Relaxed structures from a DFT study of Y in place of Ga at the 180° domain wall on (21-30) in wurtzite GaN

They can include metastable forms and reference structures, such as a clean host or a free molecule. Learned potentials proposed many of the starting structures, and made any amorphous part.

The defect with the wall at one place (Ga107N108Y), relaxed in r2SCAN+rVV10:
216
Lattice="10.3488 0 0 0 8.4054 0 -0.0001 2.9988 28.1843" pbc="T T T"
N 2.782 0.244 0.389
N 7.956 0.244 0.389
Ga 4.756 0.259 0.396
Ga 9.931 0.26 0.394
N 0.195 2.028 0.736
Ga 2.17 2.012 0.74
N 5.368 2.029 0.74
Ga 7.343 2.012 0.741
N 2.779 5.658 1.437
Ga 4.757 5.661 1.449
N 7.951 5.658 1.437
Ga 9.931 5.662 1.443
N 0.211 7.45 1.75
Ga 2.149 7.442 1.742
Ga 7.322 7.442 1.742
N 5.384 7.45 1.755
Ga 4.734 2.649 2.444
Ga 9.909 2.65 2.437
N 2.794 2.652 2.448
N 7.968 2.652 2.448
N 0.209 4.441 2.784
Ga 2.151 4.447 2.784
N 5.381 4.441 2.797
Ga 7.323 4.447 2.785
N 2.79 8.052 3.479
Ga 4.736 8.055 3.488
N 7.964 8.053 3.479
Ga 9.91 8.055 3.481
N 0.204 1.445 3.818
Ga 2.151 1.444 3.828
N 5.377 1.447 3.831
Ga 7.325 1.444 3.829
N 2.792 5.048 4.519
Ga 4.737 5.048 4.527
N 7.964 5.048 4.519
Ga 9.911 5.05 4.508
N 0.204 6.847 4.854
Ga 2.154 6.849 4.86
N 5.378 6.849 4.866
Ga 7.327 6.85 4.861
Ga 9.915 2.045 5.545
N 2.793 2.046 5.557
Ga 4.74 2.046 5.562
N 7.966 2.047 5.557
N 0.208 3.844 5.872
Ga 2.155 3.847 5.899
N 5.378 3.846 5.908
Ga 7.325 3.847 5.899
N 2.793 7.449 6.594
Ga 4.741 7.449 6.599
Ga 9.916 7.449 6.585
N 7.966 7.451 6.594
N 0.207 0.841 6.923
Ga 2.155 0.844 6.94
N 5.38 0.844 6.948
Ga 7.329 0.845 6.941
N 2.798 4.448 7.63
Ga 4.744 4.447 7.643
N 7.964 4.449 7.63
Ga 9.913 4.449 7.59
N 0.207 6.238 7.957
Ga 2.154 6.245 7.973
Ga 7.324 6.248 7.973
N 5.379 6.251 7.985
Ga 9.922 1.445 8.65
N 2.793 1.443 8.673
Ga 4.74 1.447 8.678
N 7.971 1.445 8.673
N 0.211 3.253 8.945
Ga 2.156 3.244 9.008
N 5.382 3.244 9.031
Ga 7.326 3.243 9.01
N 2.799 6.848 9.707
Ga 4.739 6.849 9.722
Ga 9.915 6.827 9.69
N 7.971 6.852 9.706
N 0.216 8.605 9.999
Ga 2.156 8.641 10.058
N 5.383 8.647 10.066
Ga 7.322 8.645 10.054
N 2.818 3.852 10.741
N 7.98 3.857 10.743
Ga 9.922 3.867 10.665
Ga 4.752 3.857 10.773
N 0.194 5.646 11.076
Ga 2.176 5.635 11.067
N 5.368 5.645 11.081
Ga 7.346 5.645 11.066
Ga 9.933 9.255 11.684
N 2.801 9.253 11.766
Ga 4.772 9.284 11.783
N 7.959 9.265 11.76
N 0.254 2.587 11.867
Ga 2.192 2.624 12.087
Ga 7.365 2.636 12.105
N 5.404 2.654 12.144
N 2.239 6.25 12.913
Ga 0.263 6.343 12.912
Ga 5.427 6.275 12.92
N 7.394 6.278 12.904
Ga 2.845 8.024 13.272
N 4.817 8.041 13.278
Ga 8.032 8.041 13.269
N 10.011 8.119 13.259
Y 0.021 3.228 13.93
N 2.305 3.234 13.928
Ga 5.465 3.257 13.987
N 7.54 3.252 13.976
Ga 2.876 5.027 14.268
N 4.832 5.049 14.294
Ga 8 5.132 14.31
N 9.912 5.308 14.34
Ga 0.274 8.594 15.042
N 2.222 8.644 14.994
Ga 5.443 8.637 14.991
N 7.379 8.62 14.993
Ga 2.872 2.044 15.318
N 4.833 2.042 15.343
Ga 7.995 1.989 15.418
N 9.905 1.869 15.561
N 2.233 5.636 16.02
Ga 5.433 5.652 16.05
N 7.372 5.65 16.062
Ga 0.283 5.671 16.076
Ga 2.858 7.441 16.386
Ga 8.039 7.44 16.403
N 9.982 7.431 16.45
N 4.802 7.451 16.389
N 2.227 2.631 17.072
Ga 5.431 2.644 17.098
N 7.369 2.643 17.117
Ga 0.276 2.605 17.157
Ga 2.85 4.439 17.419
N 4.797 4.445 17.426
Ga 8.031 4.44 17.429
N 9.984 4.425 17.427
N 2.219 8.043 18.12
Ga 5.445 8.047 18.122
N 7.393 8.051 18.127
Ga 0.269 8.053 18.157
Ga 2.858 9.842 18.469
N 4.802 9.843 18.474
Ga 8.034 9.846 18.493
N 9.979 9.837 18.546
Ga 0.268 5.039 19.166
N 2.217 5.041 19.154
Ga 5.446 5.044 19.158
N 7.395 5.044 19.162
Ga 2.858 6.841 19.505
N 4.807 6.843 19.505
Ga 8.033 6.844 19.511
N 9.98 6.836 19.524
Ga 0.276 10.447 20.246
N 2.224 10.447 20.205
Ga 5.444 10.447 20.206
N 7.39 10.449 20.217
Ga 2.86 3.844 20.541
N 4.808 3.844 20.543
Ga 8.033 3.844 20.549
N 9.982 3.845 20.556
Ga 0.272 7.442 21.25
N 2.222 7.445 21.237
Ga 5.447 7.445 21.238
N 7.395 7.446 21.241
Ga 2.862 9.244 21.587
N 4.809 9.244 21.588
Ga 8.034 9.245 21.595
N 9.982 9.238 21.612
Ga 0.274 4.446 22.283
N 2.223 4.445 22.274
Ga 5.448 4.443 22.275
N 7.396 4.446 22.278
Ga 2.862 6.244 22.621
N 4.81 6.243 22.621
Ga 8.035 6.244 22.624
N 9.983 6.242 22.631
Ga 0.275 9.845 23.334
N 2.224 9.847 23.319
Ga 5.448 9.847 23.32
N 7.396 9.848 23.324
Ga 2.865 3.243 23.654
N 4.811 3.243 23.658
Ga 8.039 3.243 23.657
N 9.986 3.243 23.663
Ga 0.277 6.847 24.356
N 2.224 6.843 24.352
Ga 5.451 6.846 24.35
N 7.398 6.844 24.354
Ga 2.867 8.64 24.695
N 4.812 8.643 24.701
Ga 8.04 8.64 24.698
N 9.986 8.641 24.71
Ga 0.278 3.844 25.396
Ga 5.452 3.844 25.393
N 2.22 3.85 25.384
N 7.394 3.85 25.386
Ga 2.868 5.641 25.738
N 4.808 5.639 25.732
Ga 8.041 5.641 25.739
N 9.982 5.638 25.735
N 2.218 9.246 26.427
N 7.391 9.246 26.429
Ga 0.28 9.254 26.442
Ga 5.453 9.254 26.438
Ga 2.846 11.035 26.732
N 4.825 11.039 26.743
Ga 8.019 11.035 26.733
N 9.998 11.038 26.743
Ga 0.259 6.279 27.439
N 2.234 6.262 27.441
Ga 5.432 6.278 27.439
N 7.407 6.261 27.442
Ga 2.847 8.031 27.785
N 4.821 8.046 27.792
Ga 8.019 8.031 27.785
N 9.993 8.045 27.79

The defect with the wall at one place (Ga107N108Y), relaxed in r2SCAN+rVV10:
216
Lattice="10.3488 0 0 0 8.4054 0 -0.0001 2.9988 28.1843" pbc="T T T"
N 2.782 0.244 0.389
N 7.956 0.245 0.389
Ga 4.756 0.26 0.397
Ga 9.93 0.26 0.395
N 0.194 2.028 0.737
Ga 2.17 2.012 0.741
N 5.368 2.029 0.74
Ga 7.343 2.012 0.741
N 2.778 5.659 1.436
Ga 4.756 5.662 1.448
N 7.951 5.659 1.436
Ga 9.93 5.663 1.442
Ga 2.148 7.443 1.742
Ga 7.321 7.443 1.742
N 0.21 7.45 1.75
N 5.384 7.451 1.755
Ga 4.734 2.65 2.444
Ga 9.908 2.65 2.438
N 2.793 2.652 2.449
N 7.967 2.652 2.448
N 0.208 4.441 2.783
Ga 2.15 4.448 2.784
N 5.381 4.441 2.796
Ga 7.322 4.448 2.783
N 2.789 8.053 3.48
Ga 4.734 8.056 3.488
N 7.963 8.053 3.478
Ga 9.909 8.055 3.481
N 0.203 1.446 3.819
Ga 2.15 1.444 3.829
N 5.376 1.448 3.831
Ga 7.324 1.444 3.829
N 2.791 5.05 4.518
Ga 4.736 5.049 4.526
N 7.963 5.05 4.517
Ga 9.91 5.051 4.507
N 0.203 6.848 4.855
Ga 2.152 6.85 4.862
N 5.377 6.85 4.867
Ga 7.326 6.851 4.86
Ga 9.913 2.045 5.546
N 2.791 2.047 5.558
Ga 4.739 2.046 5.562
N 7.964 2.048 5.557
N 0.206 3.844 5.869
Ga 2.153 3.848 5.897
N 5.376 3.847 5.905
Ga 7.323 3.848 5.896
N 2.79 7.451 6.596
Ga 4.738 7.451 6.599
N 7.965 7.452 6.593
Ga 9.914 7.451 6.586
N 0.205 0.843 6.926
Ga 2.153 0.845 6.942
N 5.378 0.846 6.948
Ga 7.327 0.846 6.941
N 2.796 4.449 7.626
Ga 4.74 4.449 7.638
Ga 9.91 4.45 7.585
N 7.961 4.451 7.624
N 0.205 6.236 7.957
Ga 2.154 6.245 7.979
Ga 7.323 6.25 7.973
N 5.376 6.25 7.985
N 2.791 1.447 8.677
Ga 4.74 1.447 8.682
N 7.97 1.448 8.675
Ga 9.922 1.445 8.657
N 0.209 3.258 8.942
N 5.379 3.249 9.026
Ga 7.324 3.248 9.005
Ga 2.154 3.251 9.007
N 2.789 6.84 9.714
N 7.963 6.847 9.703
Ga 9.912 6.827 9.685
Ga 4.735 6.852 9.716
N 0.209 8.607 10.005
Ga 7.322 8.645 10.049
Ga 2.154 8.64 10.053
N 5.378 8.652 10.069
N 2.811 3.863 10.737
N 7.973 3.865 10.735
Ga 9.918 3.864 10.661
Ga 4.748 3.853 10.765
Ga 2.15 5.648 11.115
N 0.2 5.653 11.11
N 5.377 5.651 11.104
Ga 7.315 5.654 11.091
Ga 9.918 9.231 11.718
N 2.813 9.237 11.789
N 7.975 9.25 11.786
Ga 4.745 9.264 11.812
N 0.247 2.577 11.852
Ga 2.189 2.627 12.071
N 5.397 2.648 12.132
Ga 7.363 2.641 12.09
N 2.784 6.263 12.828
Ga 4.761 6.285 12.82
N 7.922 6.289 12.792
Ga 9.902 6.369 12.805
Ga 2.175 8.043 13.169
N 0.199 8.124 13.165
N 5.357 8.061 13.178
Ga 7.327 8.058 13.16
Y 0.024 3.229 13.917
N 2.301 3.224 13.918
N 7.537 3.246 13.963
Ga 5.469 3.26 13.973
Ga 2.859 4.999 14.308
N 4.856 5.035 14.313
Ga 7.983 5.109 14.334
N 9.939 5.286 14.37
N 2.241 8.643 15.02
Ga 5.417 8.646 15.031
N 7.388 8.623 15.022
Ga 0.258 8.597 15.075
Ga 2.873 2.035 15.312
N 4.83 2.049 15.338
Ga 7.998 1.984 15.409
N 9.905 1.876 15.555
N 2.235 5.635 16.032
Ga 5.437 5.649 16.044
Ga 0.29 5.669 16.081
N 7.372 5.654 16.065
Ga 2.861 7.439 16.384
N 4.799 7.442 16.394
Ga 8.043 7.442 16.398
N 9.983 7.425 16.459
N 2.231 2.632 17.069
Ga 5.435 2.647 17.095
N 7.373 2.645 17.111
Ga 0.28 2.607 17.156
Ga 2.857 4.434 17.427
N 4.802 4.446 17.429
Ga 8.037 4.438 17.432
N 9.988 4.424 17.434
N 2.223 8.04 18.123
Ga 5.45 8.045 18.127
N 7.396 8.048 18.128
Ga 0.274 8.053 18.164
Ga 2.86 9.84 18.467
N 4.806 9.842 18.471
Ga 8.036 9.846 18.488
N 9.982 9.838 18.544
Ga 0.271 5.038 19.17
N 2.22 5.04 19.158
Ga 5.449 5.043 19.16
N 7.399 5.044 19.162
Ga 2.861 6.841 19.507
N 4.81 6.842 19.507
Ga 8.036 6.844 19.512
N 9.983 6.834 19.527
Ga 0.279 10.447 20.245
N 2.227 10.446 20.204
Ga 5.447 10.446 20.204
N 7.393 10.448 20.214
Ga 2.863 3.842 20.544
N 4.811 3.843 20.544
Ga 8.036 3.843 20.549
N 9.984 3.843 20.559
N 2.224 7.444 21.239
Ga 5.45 7.444 21.239
N 7.397 7.446 21.242
Ga 0.275 7.442 21.253
Ga 2.864 9.243 21.587
N 4.811 9.244 21.587
Ga 8.036 9.245 21.593
N 9.984 9.238 21.612
Ga 0.276 4.445 22.285
N 2.224 4.444 22.275
Ga 5.45 4.443 22.276
N 7.397 4.445 22.279
Ga 2.864 6.243 22.622
N 4.812 6.242 22.622
Ga 8.037 6.244 22.625
N 9.985 6.241 22.633
Ga 0.276 9.845 23.334
N 2.226 9.847 23.319
Ga 5.449 9.846 23.319
N 7.398 9.848 23.323
Ga 2.866 3.242 23.655
N 4.812 3.243 23.658
Ga 8.04 3.243 23.657
N 9.987 3.242 23.665
Ga 0.278 6.846 24.357
N 2.226 6.843 24.353
Ga 5.452 6.846 24.351
N 7.399 6.843 24.354
Ga 2.868 8.64 24.695
N 4.814 8.643 24.701
Ga 8.041 8.64 24.697
N 9.987 8.641 24.71
Ga 0.279 3.844 25.397
N 2.221 3.85 25.385
Ga 5.453 3.843 25.393
N 7.395 3.85 25.386
Ga 2.869 5.641 25.738
N 4.809 5.639 25.732
Ga 8.042 5.641 25.739
N 9.983 5.638 25.735
N 2.219 9.246 26.427
N 7.391 9.246 26.428
Ga 0.281 9.254 26.442
Ga 5.454 9.254 26.438
Ga 2.846 11.035 26.733
N 4.825 11.039 26.743
Ga 8.02 11.035 26.733
N 9.999 11.038 26.744
Ga 0.259 6.279 27.44
N 2.235 6.262 27.442
Ga 5.433 6.278 27.44
N 7.407 6.261 27.442
Ga 2.847 8.031 27.784
N 4.821 8.047 27.792
Ga 8.019 8.031 27.784
N 9.993 8.046 27.79

The defect with the wall at one place (Ga107N108Y), relaxed in r2SCAN+rVV10:
216
Lattice="10.3488 0 0 0 8.4054 0 -0.0001 2.9988 28.1843" pbc="T T T"
N 2.785 0.244 0.391
N 7.958 0.244 0.392
Ga 4.759 0.26 0.398
Ga 9.933 0.26 0.398
N 0.197 2.029 0.739
Ga 2.172 2.012 0.743
N 5.37 2.03 0.741
Ga 7.345 2.012 0.743
N 2.781 5.659 1.438
Ga 4.759 5.662 1.449
N 7.953 5.659 1.438
Ga 9.932 5.663 1.446
Ga 2.15 7.443 1.744
Ga 7.324 7.443 1.745
N 0.212 7.45 1.754
N 5.386 7.451 1.757
N 2.795 2.653 2.45
Ga 4.736 2.65 2.444
Ga 9.91 2.651 2.439
N 7.969 2.653 2.45
N 0.209 4.442 2.787
Ga 2.151 4.449 2.785
N 5.383 4.442 2.797
Ga 7.324 4.448 2.787
N 2.79 8.054 3.481
Ga 4.736 8.056 3.49
N 7.964 8.053 3.482
Ga 9.91 8.056 3.484
N 0.204 1.447 3.821
Ga 2.151 1.445 3.829
N 5.378 1.448 3.831
Ga 7.325 1.445 3.831
N 7.964 5.05 4.521
N 2.792 5.051 4.518
Ga 4.737 5.05 4.526
Ga 9.91 5.052 4.511
N 0.204 6.849 4.859
Ga 2.153 6.851 4.863
N 5.378 6.85 4.868
Ga 7.327 6.851 4.865
Ga 9.914 2.047 5.548
N 2.792 2.049 5.558
Ga 4.739 2.048 5.561
N 7.965 2.049 5.56
N 0.206 3.846 5.876
Ga 2.153 3.85 5.896
N 5.378 3.848 5.905
Ga 7.324 3.848 5.902
N 2.792 7.453 6.596
Ga 4.74 7.452 6.6
N 7.965 7.451 6.599
Ga 9.914 7.452 6.59
N 0.205 0.845 6.927
Ga 2.153 0.848 6.94
N 5.378 0.847 6.946
Ga 7.327 0.847 6.944
N 7.962 4.45 7.633
N 2.796 4.453 7.624
Ga 4.742 4.45 7.635
Ga 9.909 4.452 7.593
N 0.205 6.24 7.963
Ga 2.154 6.248 7.977
Ga 7.325 6.249 7.982
N 5.377 6.251 7.985
Ga 4.739 1.449 8.677
N 7.97 1.447 8.676
Ga 9.92 1.447 8.656
N 2.789 1.452 8.675
N 5.383 3.248 9.019
Ga 7.329 3.247 9.021
N 0.204 3.259 8.954
Ga 2.15 3.257 9.004
N 2.792 6.848 9.711
N 7.965 6.846 9.717
Ga 9.913 6.829 9.694
Ga 4.742 6.851 9.719
N 0.205 8.614 10.009
Ga 2.149 8.645 10.047
Ga 7.324 8.65 10.054
N 5.38 8.654 10.059
N 2.815 3.874 10.725
Ga 4.755 3.865 10.746
Ga 9.91 3.861 10.675
N 7.958 3.844 10.762
Ga 7.33 5.648 11.106
N 0.196 5.654 11.113
Ga 2.148 5.655 11.1
N 5.386 5.659 11.11
Ga 9.907 9.241 11.72
N 2.816 9.24 11.78
Ga 4.75 9.246 11.798
N 7.959 9.255 11.791
N 0.283 2.579 11.87
Ga 2.191 2.632 12.054
N 5.351 2.653 12.149
Ga 7.308 2.644 12.168
N 2.812 6.277 12.825
Ga 4.747 6.271 12.846
Ga 9.903 6.335 12.845
N 7.961 6.244 12.852
Ga 7.345 8.043 13.161
N 0.18 8.124 13.153
Ga 2.16 8.062 13.151
N 5.369 8.054 13.166
N 7.882 3.228 13.903
Y 10.159 3.242 13.889
N 2.648 3.262 13.867
Ga 4.715 3.28 13.864
Ga 7.324 5.017 14.218
Ga 2.211 5.128 14.234
N 5.326 5.053 14.222
N 0.258 5.313 14.268
N 2.225 8.624 15.015
N 7.394 8.628 15.015
Ga 5.424 8.667 15.011
Ga 0.249 8.585 15.065
Ga 2.82 1.999 15.379
N 4.785 2.036 15.352
Ga 8.007 1.987 15.394
N 9.95 1.872 15.567
N 2.281 5.65 16.102
N 7.398 5.641 16.06
Ga 0.297 5.684 16.136
Ga 5.42 5.658 16.074
Ga 2.878 7.446 16.395
Ga 8.033 7.426 16.381
N 4.811 7.458 16.385
N 9.968 7.424 16.453
N 2.22 2.638 17.1
Ga 5.445 2.643 17.071
N 7.382 2.639 17.097
Ga 0.276 2.604 17.171
Ga 2.878 4.43 17.444
N 4.815 4.435 17.433
Ga 8.037 4.436 17.416
N 9.987 4.419 17.439
N 2.224 8.048 18.129
Ga 5.459 8.05 18.125
N 7.401 8.041 18.122
Ga 0.274 8.054 18.162
Ga 2.869 9.84 18.486
N 4.814 9.848 18.467
Ga 8.036 9.84 18.482
N 9.98 9.833 18.554
Ga 0.278 5.035 19.178
N 2.226 5.037 19.171
Ga 5.461 5.04 19.164
N 7.407 5.038 19.159
Ga 2.865 6.84 19.509
N 4.815 6.841 19.502
Ga 8.04 6.84 19.506
N 9.989 6.832 19.526
N 2.231 10.447 20.215
Ga 5.453 10.446 20.202
N 7.398 10.445 20.211
Ga 0.282 10.443 20.252
N 4.816 3.842 20.546
Ga 8.041 3.84 20.547
Ga 2.869 3.842 20.555
N 9.989 3.84 20.563
N 2.229 7.443 21.242
Ga 5.455 7.443 21.237
N 7.402 7.442 21.239
Ga 0.28 7.44 21.253
Ga 2.87 9.241 21.593
N 4.817 9.242 21.586
Ga 8.04 9.242 21.591
N 9.988 9.235 21.617
Ga 0.281 4.444 22.29
N 2.229 4.443 22.283
Ga 5.456 4.441 22.278
N 7.403 4.442 22.278
Ga 2.869 6.243 22.626
N 4.817 6.242 22.621
Ga 8.042 6.242 22.624
N 9.99 6.24 22.634
Ga 0.28 9.843 23.338
N 2.23 9.846 23.324
Ga 5.454 9.845 23.32
N 7.402 9.846 23.322
Ga 2.871 3.241 23.66
N 4.817 3.241 23.66
Ga 8.045 3.241 23.658
N 9.991 3.24 23.668
Ga 0.282 6.846 24.359
N 2.23 6.843 24.355
Ga 5.457 6.845 24.351
N 7.404 6.842 24.354
Ga 2.873 8.639 24.699
N 4.818 8.642 24.702
Ga 8.045 8.639 24.698
N 9.991 8.64 24.713
Ga 0.282 3.843 25.4
N 2.225 3.849 25.389
Ga 5.457 3.842 25.395
N 7.399 3.849 25.387
Ga 2.873 5.64 25.741
N 4.813 5.638 25.733
Ga 8.046 5.64 25.74
N 9.987 5.637 25.737
N 2.222 9.246 26.43
N 7.395 9.245 26.429
Ga 0.284 9.253 26.445
Ga 5.458 9.253 26.439
Ga 2.85 11.034 26.736
N 4.829 11.038 26.745
Ga 8.023 11.034 26.735
N 10.002 11.037 26.747
Ga 0.262 6.279 27.442
N 2.238 6.262 27.444
Ga 5.436 6.278 27.44
N 7.411 6.261 27.443
Ga 2.85 8.031 27.787
N 4.824 8.046 27.793
Ga 8.022 8.031 27.786
N 9.996 8.045 27.794

The defect with the wall at one place (Ga107N108Y), relaxed in r2SCAN+rVV10:
216
Lattice="10.3488 0 0 0 8.4054 0 -0.0001 2.9988 28.1843" pbc="T T T"
N 2.785 0.244 0.392
N 7.958 0.243 0.39
Ga 4.76 0.26 0.399
Ga 9.933 0.26 0.397
N 0.196 2.029 0.739
Ga 2.172 2.012 0.743
N 5.37 2.03 0.742
Ga 7.346 2.011 0.743
N 2.78 5.658 1.439
N 7.952 5.657 1.438
Ga 9.932 5.662 1.446
Ga 4.758 5.662 1.451
Ga 2.149 7.442 1.744
Ga 7.323 7.442 1.744
N 0.211 7.45 1.754
N 5.385 7.451 1.758
Ga 4.734 2.65 2.445
Ga 9.909 2.65 2.44
N 2.794 2.652 2.451
N 7.967 2.651 2.45
N 0.207 4.441 2.789
Ga 2.149 4.447 2.787
N 5.381 4.441 2.799
Ga 7.323 4.447 2.787
N 2.788 8.052 3.482
Ga 4.733 8.055 3.49
N 7.961 8.052 3.482
Ga 9.908 8.055 3.484
N 0.201 1.446 3.824
Ga 2.148 1.443 3.831
N 5.375 1.447 3.832
Ga 7.322 1.443 3.831
N 2.788 5.049 4.521
Ga 4.734 5.049 4.527
N 7.96 5.048 4.521
Ga 9.907 5.05 4.514
N 0.2 6.848 4.859
Ga 2.15 6.849 4.863
N 5.374 6.849 4.868
Ga 7.324 6.849 4.864
N 2.787 2.047 5.56
Ga 4.735 2.046 5.562
N 7.96 2.047 5.56
Ga 9.909 2.045 5.551
N 0.201 3.844 5.881
Ga 2.149 3.847 5.9
N 5.373 3.846 5.906
Ga 7.32 3.847 5.902
Ga 9.909 7.45 6.59
N 2.786 7.451 6.597
Ga 4.734 7.45 6.6
N 7.96 7.45 6.597
N 0.2 0.843 6.931
Ga 2.147 0.845 6.943
N 5.372 0.845 6.948
Ga 7.321 0.845 6.944
N 2.788 4.449 7.629
Ga 4.734 4.447 7.637
N 7.956 4.449 7.632
Ga 9.904 4.449 7.6
N 0.199 6.24 7.964
Ga 2.147 6.246 7.977
N 5.371 6.248 7.984
Ga 7.318 6.248 7.979
N 2.783 1.448 8.678
Ga 4.732 1.447 8.679
N 7.961 1.446 8.676
Ga 9.911 1.444 8.659
N 5.374 3.247 9.023
Ga 7.32 3.246 9.017
N 0.196 3.254 8.964
Ga 2.143 3.252 9.011
N 2.784 6.846 9.71
Ga 4.732 6.848 9.716
N 7.957 6.846 9.712
Ga 9.905 6.832 9.692
N 0.197 8.618 10.019
Ga 2.144 8.643 10.056
N 5.372 8.648 10.062
Ga 7.319 8.647 10.057
N 2.795 3.867 10.737
Ga 9.908 3.854 10.687
N 7.952 3.845 10.757
Ga 4.733 3.86 10.75
N 0.187 5.654 11.104
Ga 2.139 5.655 11.1
N 5.375 5.656 11.108
Ga 7.321 5.65 11.099
Ga 9.904 9.243 11.729
N 2.796 9.23 11.789
Ga 4.732 9.241 11.795
N 7.95 9.253 11.793
N 0.269 2.591 11.92
Ga 2.18 2.63 12.087
N 5.319 2.648 12.147
Ga 7.264 2.64 12.129
N 2.795 6.275 12.822
Ga 4.729 6.265 12.838
N 7.955 6.251 12.839
Ga 9.904 6.318 12.835
N 0.189 8.113 13.176
Ga 2.135 8.061 13.193
N 5.387 8.053 13.19
Ga 7.325 8.052 13.195
N 2.712 3.242 13.893
N 7.781 3.238 13.886
Y 9.976 3.243 13.909
Ga 4.695 3.254 13.904
Ga 7.272 5.048 14.191
Ga 2.207 5.099 14.221
N 5.292 5.058 14.222
N 0.257 5.277 14.249
N 2.796 8.633 14.906
Ga 4.758 8.664 14.907
N 7.946 8.653 14.917
Ga 9.936 8.614 14.953
Ga 2.211 1.991 15.319
N 5.303 2.046 15.284
Ga 7.278 2.008 15.262
N 0.269 1.879 15.457
N 7.393 5.63 16.043
N 2.277 5.644 16.089
Ga 0.303 5.695 16.111
Ga 5.418 5.66 16.071
Ga 2.866 7.421 16.425
N 4.839 7.441 16.416
Ga 8.001 7.399 16.415
N 9.969 7.415 16.464
N 7.406 2.637 17.101
N 2.291 2.659 17.146
Ga 5.423 2.653 17.131
Ga 0.311 2.623 17.203
Ga 2.896 4.443 17.445
N 4.827 4.449 17.442
Ga 8.049 4.424 17.399
N 9.997 4.425 17.422
Ga 5.467 8.049 18.128
N 7.404 8.047 18.129
Ga 0.283 8.058 18.141
N 2.229 8.056 18.131
Ga 2.887 9.843 18.493
N 4.824 9.838 18.49
Ga 8.045 9.845 18.465
N 9.986 9.835 18.534
N 7.421 5.041 19.148
Ga 0.286 5.045 19.169
N 2.234 5.049 19.172
Ga 5.475 5.05 19.171
Ga 2.873 6.845 19.515
N 4.822 6.846 19.511
Ga 8.053 6.84 19.508
N 10 6.841 19.52
Ga 0.289 10.445 20.244
N 2.237 10.448 20.221
Ga 5.468 10.448 20.216
N 7.411 10.446 20.205
N 4.825 3.845 20.546
Ga 8.05 3.842 20.54
Ga 2.875 3.845 20.551
N 9.998 3.844 20.553
Ga 0.287 7.443 21.249
N 2.236 7.449 21.245
Ga 5.462 7.446 21.242
N 7.41 7.444 21.238
Ga 2.876 9.246 21.598
N 4.824 9.245 21.593
Ga 8.048 9.244 21.588
N 9.995 9.238 21.61
Ga 0.287 4.445 22.283
N 2.236 4.446 22.282
Ga 5.462 4.444 22.279
N 7.41 4.444 22.273
Ga 2.875 6.245 22.627
N 4.823 6.243 22.625
Ga 8.048 6.243 22.623
N 9.996 6.242 22.63
Ga 0.286 9.845 23.334
N 2.235 9.848 23.328
Ga 5.461 9.847 23.325
N 7.409 9.847 23.32
Ga 2.876 3.244 23.66
N 4.823 3.244 23.661
Ga 8.05 3.243 23.654
N 9.997 3.243 23.663
Ga 0.287 6.846 24.357
N 2.234 6.844 24.356
Ga 5.461 6.847 24.353
N 7.409 6.843 24.353
Ga 2.877 8.64 24.701
N 4.822 8.643 24.705
Ga 8.05 8.64 24.697
N 9.995 8.641 24.71
Ga 0.286 3.844 25.398
Ga 5.461 3.844 25.396
N 7.403 3.85 25.385
N 2.228 3.85 25.389
Ga 2.875 5.641 25.742
N 4.816 5.639 25.734
Ga 8.049 5.641 25.739
N 9.99 5.638 25.735
N 2.224 9.246 26.431
N 7.398 9.245 26.428
Ga 0.286 9.254 26.444
Ga 5.461 9.254 26.442
Ga 2.852 11.035 26.736
N 4.831 11.039 26.746
Ga 8.026 11.034 26.733
N 10.005 11.039 26.745
Ga 0.264 6.279 27.442
N 2.239 6.262 27.445
Ga 5.438 6.279 27.442
N 7.413 6.26 27.443
Ga 2.851 8.031 27.788
N 4.826 8.047 27.795
Ga 8.024 8.03 27.785
N 9.998 8.046 27.793
